Relaxed crystal structures

Zr5Al2B8 (P-3m1), relaxed in r2SCAN:
{"group": "P-3m1", "cell": {"a": 3.161, "c": 21.199}, "sites": [["Zr", "1a", 0, 0, 0], ["Zr", "2c", 0, 0, 0.168], ["Zr", "2c", 0, 0, 0.3332], ["B", "2d", "1/3", "2/3", 0.084], ["B", "2d", "1/3", "2/3", 0.9159], ["B", "2d", "1/3", "2/3", 0.2518], ["B", "2d", "1/3", "2/3", 0.7479], ["Al", "2d", "1/3", "2/3", 0.4476]]}

Zr5Al2B8 (P-6m2), relaxed in r2SCAN:
{"group": "P-6m2", "cell": {"a": 3.167, "c": 21.486}, "sites": [["Zr", "1a", 0, 0, 0], ["Zr", "2g", 0, 0, 0.1655], ["Zr", "2g", 0, 0, 0.3285], ["B", "2h", "1/3", "2/3", 0.0828], ["B", "2i", "2/3", "1/3", 0.0828], ["B", "2h", "1/3", "2/3", 0.2481], ["B", "2i", "2/3", "1/3", 0.2485], ["Al", "2h", "1/3", "2/3", 0.4395]]}

Zr4BeSiB6 (Pmm2), relaxed in r2SCAN:
{"group": "Pmm2", "cell": {"a": 3.293, "b": 3.584, "c": 11.494}, "sites": [["Zr", "1a", 0, 0, 0.993], ["Zr", "1c", 0.5, 0, 0.2659], ["Zr", "1a", 0, 0, 0.5039], ["Zr", "1c", 0.5, 0, 0.7416], ["Si", "1d", 0.5, 0.5, 0.0896], ["Be", "1d", 0.5, 0.5, 0.902], ["B", "1b", 0, 0.5, 0.1905], ["B", "1b", 0, 0.5, 0.3454], ["B", "1d", 0.5, 0.5, 0.4248], ["B", "1d", 0.5, 0.5, 0.582], ["B", "1b", 0, 0.5, 0.663], ["B", "1b", 0, 0.5, 0.8185]]}

Zr4InB7 (P-3m1), relaxed in PBEsol:
{"group": "P-3m1", "cell": {"a": 3.169, "c": 32.074}, "sites": [["Zr", "2c", 0, 0, 0.0546], ["Zr", "2c", 0, 0, 0.1634], ["Zr", "2c", 0, 0, 0.2728], ["Zr", "2c", 0, 0, 0.3799], ["B", "2d", "1/3", "2/3", 0], ["B", "2d", "1/3", "2/3", 0.109], ["B", "2d", "1/3", "2/3", 0.8909], ["B", "2d", "1/3", "2/3", 0.2182], ["B", "2d", "1/3", "2/3", 0.7818], ["B", "2d", "1/3", "2/3", 0.3274], ["B", "2d", "1/3", "2/3", 0.6724], ["In", "2d", "1/3", "2/3", 0.4583]]}

ZrB2 (Cmmm), relaxed in r2SCAN:
{"group": "Cmmm", "cell": {"a": 3.486, "b": 38.562, "c": 3.212}, "sites": [["Zr", "2a", 0, 0, 0], ["Zr", "4j", 0, 0.0713, 0.5], ["Zr", "4i", 0, 0.1428, 0], ["Zr", "4j", 0, 0.2142, 0.5], ["B", "4j", 0, 0.4763, 0.5], ["B", "4i", 0, 0.4524, 0], ["B", "4i", 0, 0.405, 0], ["B", "4j", 0, 0.381, 0.5], ["B", "4j", 0, 0.3338, 0.5], ["B", "4i", 0, 0.3096, 0], ["B", "4i", 0, 0.2628, 0]]}

LiZrAs (P63/mmc), relaxed in r2SCAN:
{"group": "P6_3/mmc", "cell": {"a": 3.94, "c": 7.204}, "sites": [["Zr", "2a", 0, 0, 0], ["Li", "2c", "1/3", "2/3", 0.25], ["As", "2d", "1/3", "2/3", 0.75]]}

Zr4BeSiB6 (P-6m2), relaxed in r2SCAN:
{"group": "P-6m2", "cell": {"a": 3.313, "c": 14.286}, "sites": [["Zr", "2g", 0, 0, 0.1372], ["Zr", "2g", 0, 0, 0.3784], ["Be", "1c", "1/3", "2/3", 0], ["Si", "1e", "2/3", "1/3", 0], ["B", "1d", "1/3", "2/3", 0.5], ["B", "1f", "2/3", "1/3", 0.5], ["B", "2h", "1/3", "2/3", 0.2571], ["B", "2i", "2/3", "1/3", 0.2574]]}

ZrB2 (I41/amd), relaxed in r2SCAN:
{"group": "I4_1/amd", "origin": 1, "cell": {"a": 3.339, "c": 11.063}, "sites": [["Zr", "4a", 0, 0, 0], ["B", "8e", 0, 0, 0.4182]]}
